Relaxed structures from a DFT study of gaseous PCl4; name: phosphorus tetrachloride

They can include metastable forms and fragments. An ion may have rearranged or come apart. Learned potentials proposed many of the starting structures.

The neutral form of PCl4 (4 Cl and 1 P atoms, doublet), relaxed in ωB97X-D3(BJ):
5
pbc="F F F"
P 0.169 -0.189 -0.118
Cl -0.273 1.651 -0.781
Cl -0.875 -0.357 1.586
Cl 2.093 0.213 0.713
Cl -1.114 -1.317 -1.4

The cation of PCl4 (4 Cl and 1 P atoms, charge +1, singlet), relaxed in ωB97X-D3(BJ):
5
pbc="F F F"
P 0 0 0
Cl -0.133 1.63 -1.04
Cl -1.107 0.153 1.583
Cl 1.843 -0.283 0.526
Cl -0.604 -1.499 -1.069

The anion of PCl4 (4 Cl and 1 P atoms, charge -1, singlet), relaxed in ωB97X-D3(BJ):
5
pbc="F F F"
P 0.206 -0.178 -0.436
Cl -0.556 1.696 0.004
Cl -0.104 -1.133 1.375
Cl 2.351 0.502 0.26
Cl -1.898 -0.887 -1.203
